Relaxed point defects in Ca3AlGe2 (Pnma)

Each is one defect in a periodic cell, named by the atoms that it adds and removes. Nearby atoms may have rearranged, and its site needn't be the most stable one. Unless it was free, the lattice is the bulk crystal's, which may come from another functional.

One Ca vacancy (Al12Ca35Ge24), relaxed in r2SCAN:
71
Lattice="-11.7909 0 0 0 0 -12.2795 0 -12.9145 0" pbc="T T T"
Ge -2.252 -11.838 -12.092
Ge -2.256 -7.553 -12.127
Ge -2.256 -3.209 -12.127
Ca -7.446 -11.838 -11.636
Ca -7.396 -7.566 -11.614
Ca -7.396 -3.196 -11.614
Ca -11.005 -7.531 -10.857
Ca -11.005 -3.231 -10.857
Ca -11.006 -11.838 -10.828
Al -4.296 -11.838 -10.629
Al -4.257 -7.544 -10.593
Al -4.257 -3.218 -10.593
Ge -5.52 -9.686 -10.058
Ge -5.535 -5.381 -10.08
Ge -5.52 -1.076 -10.058
Ca -2.253 -9.695 -9.909
Ca -2.26 -5.381 -9.898
Ca -2.253 -1.068 -9.909
Ca -8.177 -9.685 -8.585
Ca -8.187 -5.381 -8.563
Ca -8.177 -1.077 -8.585
Ge -11.437 -9.696 -8.308
Ge -11.431 -5.381 -8.334
Ge -11.437 -1.066 -8.308
Al -10.185 -11.838 -7.752
Al -10.188 -7.555 -7.776
Al -10.188 -3.207 -7.776
Ca -5.096 -11.838 -7.563
Ca -5.104 -7.526 -7.546
Ca -5.104 -3.237 -7.546
Ca -1.532 -11.838 -6.838
Ca -1.538 -7.536 -6.846
Ca -1.538 -3.226 -6.846
Ge -8.051 -11.838 -6.451
Ge -8.139 -7.542 -6.346
Ge -8.139 -3.22 -6.346
Ge -3.638 -9.674 -5.955
Ge -3.626 -5.381 -5.952
Ge -3.638 -1.088 -5.955
Ca -10.229 -5.381 -5.396
Ca -10.167 -9.782 -5.258
Ca -10.167 -0.98 -5.258
Ca -6.631 -9.684 -4.771
Ca -6.631 -1.078 -4.771
Ca -6.683 -5.381 -4.746
Al -1.606 -9.693 -4.452
Al -1.606 -1.069 -4.452
Al -1.595 -5.381 -4.443
Ge -0.362 -11.838 -3.907
Ge -0.348 -7.541 -3.901
Ge -0.348 -3.221 -3.901
Ca -3.63 -11.838 -3.778
Ca -3.644 -7.525 -3.749
Ca -3.644 -3.237 -3.749
Ge -6.328 -7.599 -2.261
Ca -9.552 -7.505 -2.299
Ca -9.552 -3.257 -2.299
Ge -6.328 -3.163 -2.261
Ge -6.231 -11.838 -2.241
Al -7.782 -9.872 -1.863
Al -7.782 -0.89 -1.863
Al -7.479 -5.381 -1.713
Ca -0.681 -9.781 -1.403
Ca -0.808 -5.381 -1.382
Ca -0.681 -0.981 -1.403
Ca -4.407 -9.695 -0.758
Ca -4.407 -1.067 -0.758
Ca -4.369 -5.381 -0.725
Ge -9.52 -9.669 -0.064
Ge -9.501 -5.381 -0.127
Ge -9.52 -1.093 -0.064

One Al vacancy (Al11Ca36Ge24, net moment 4.1 μB), relaxed in r2SCAN:
71
Lattice="-11.7909 0 0 0 0 -12.2795 0 -12.9145 0" pbc="T T T"
Ge -2.305 -7.534 -12.151
Ge -2.305 -3.228 -12.151
Ge -2.239 -11.838 -12.015
Ca -7.384 -11.838 -11.575
Ca -7.438 -7.544 -11.542
Ca -7.438 -3.218 -11.542
Ca -11.038 -7.551 -10.865
Ca -11.038 -3.211 -10.865
Ca -11.013 -11.838 -10.638
Al -4.296 -7.528 -10.579
Al -4.296 -3.234 -10.579
Al -4.284 -11.838 -10.539
Ge -5.55 -5.381 -10.057
Ge -5.568 -9.687 -10.035
Ge -5.568 -1.075 -10.035
Ca -2.267 -9.641 -9.877
Ca -2.25 -5.381 -9.944
Ca -2.267 -1.121 -9.877
Ca -8.297 -9.841 -8.471
Ca -8.171 -5.381 -8.514
Ca -8.297 -0.921 -8.471
Ge -11.466 -9.572 -8.418
Ge -11.397 -5.381 -8.373
Ge -11.466 -1.19 -8.418
Al -10.213 -7.535 -7.823
Al -10.213 -3.227 -7.823
Ca -5.111 -11.838 -7.472
Ca -5.133 -7.565 -7.537
Ca -5.133 -3.197 -7.537
Ca -1.357 -11.838 -6.954
Ca -1.525 -7.519 -6.888
Ca -1.525 -3.243 -6.888
Ge -8.155 -7.552 -6.357
Ge -8.155 -3.21 -6.357
Ge -7.973 -11.838 -6.277
Ge -3.572 -9.681 -5.967
Ge -3.572 -1.081 -5.967
Ge -3.654 -5.381 -5.937
Ca -10.216 -9.82 -5.571
Ca -10.216 -0.942 -5.571
Ca -10.24 -5.381 -5.41
Ca -6.673 -5.381 -4.761
Ca -6.645 -9.694 -4.722
Ca -6.645 -1.068 -4.722
Al -1.557 -9.682 -4.477
Al -1.557 -1.08 -4.477
Al -1.615 -5.381 -4.446
Ge -0.322 -11.838 -3.925
Ge -0.332 -7.528 -3.923
Ge -0.332 -3.234 -3.923
Ca -3.612 -11.838 -3.813
Ca -3.602 -7.551 -3.725
Ca -3.602 -3.211 -3.725
Ca -9.488 -11.838 -2.418
Ca -9.539 -7.568 -2.377
Ca -9.539 -3.194 -2.377
Ge -6.207 -11.838 -2.177
Ge -6.266 -7.54 -2.225
Ge -6.266 -3.222 -2.225
Al -7.492 -9.69 -1.656
Al -7.554 -5.381 -1.732
Al -7.492 -1.072 -1.656
Ca -0.779 -9.725 -1.37
Ca -0.793 -5.381 -1.401
Ca -0.779 -1.037 -1.37
Ca -4.358 -9.709 -0.694
Ca -4.393 -5.381 -0.728
Ca -4.358 -1.053 -0.694
Ge -9.532 -9.724 -0.153
Ge -9.53 -5.381 -0.157
Ge -9.532 -1.038 -0.153

One Ge vacancy (Al12Ca36Ge23, net moment 1.2 μB), relaxed in r2SCAN:
71
Lattice="-11.7909 0 0 0 0 -12.2795 0 -12.9145 0" pbc="T T T"
Ge -2.234 -11.838 -12.082
Ge -2.255 -7.523 -12.065
Ge -2.255 -3.239 -12.065
Ca -7.371 -11.838 -11.622
Ca -7.386 -7.471 -11.645
Ca -7.386 -3.291 -11.645
Ca -10.993 -7.494 -10.871
Ca -10.993 -3.268 -10.871
Ca -10.959 -11.838 -10.777
Al -4.267 -11.838 -10.645
Al -4.265 -7.538 -10.573
Al -4.265 -3.224 -10.573
Ge -5.522 -9.699 -10.074
Ge -5.542 -5.381 -10.058
Ge -5.522 -1.063 -10.074
Ca -2.251 -9.696 -9.864
Ca -2.251 -1.066 -9.864
Ca -2.279 -5.381 -9.826
Ca -8.282 -9.644 -8.856
Ca -8.282 -1.118 -8.856
Ca -8.187 -5.381 -8.595
Ge -11.429 -9.692 -8.321
Ge -11.435 -5.381 -8.309
Ge -11.429 -1.071 -8.321
Al -10.203 -7.541 -7.806
Al -10.203 -3.221 -7.806
Al -10.036 -11.838 -7.709
Ca -4.959 -11.838 -7.62
Ca -5.108 -7.565 -7.556
Ca -5.108 -3.197 -7.556
Ca -1.424 -11.838 -6.794
Ca -1.539 -7.569 -6.828
Ca -1.539 -3.194 -6.828
Ge -8.119 -7.637 -6.415
Ge -8.119 -3.126 -6.415
Ge -3.634 -9.694 -5.976
Ge -3.62 -5.381 -5.991
Ge -3.634 -1.069 -5.976
Ca -10.326 -9.646 -5.369
Ca -10.227 -5.381 -5.379
Ca -10.326 -1.116 -5.369
Ca -6.665 -5.381 -4.816
Ca -6.587 -9.545 -4.67
Ca -6.587 -1.217 -4.67
Al -1.616 -5.381 -4.44
Al -1.672 -9.696 -4.333
Al -1.672 -1.066 -4.333
Ge -0.343 -11.838 -3.872
Ge -0.36 -7.529 -3.913
Ge -0.36 -3.233 -3.913
Ca -3.679 -11.838 -3.777
Ca -3.622 -7.505 -3.742
Ca -3.622 -3.257 -3.742
Ge -6.318 -11.838 -2.327
Ca -9.584 -7.545 -2.346
Ca -9.584 -3.217 -2.346
Ca -9.62 -11.838 -2.202
Ge -6.243 -7.536 -2.233
Ge -6.243 -3.226 -2.233
Al -7.601 -5.381 -1.884
Al -7.591 -9.681 -1.776
Al -7.591 -1.081 -1.776
Ca -0.817 -5.381 -1.382
Ca -0.808 -9.673 -1.337
Ca -0.808 -1.089 -1.337
Ca -4.357 -9.67 -0.75
Ca -4.357 -1.092 -0.75
Ca -4.386 -5.381 -0.714
Ge -9.512 -5.381 -0.182
Ge -9.469 -9.666 -0.048
Ge -9.469 -1.096 -0.048
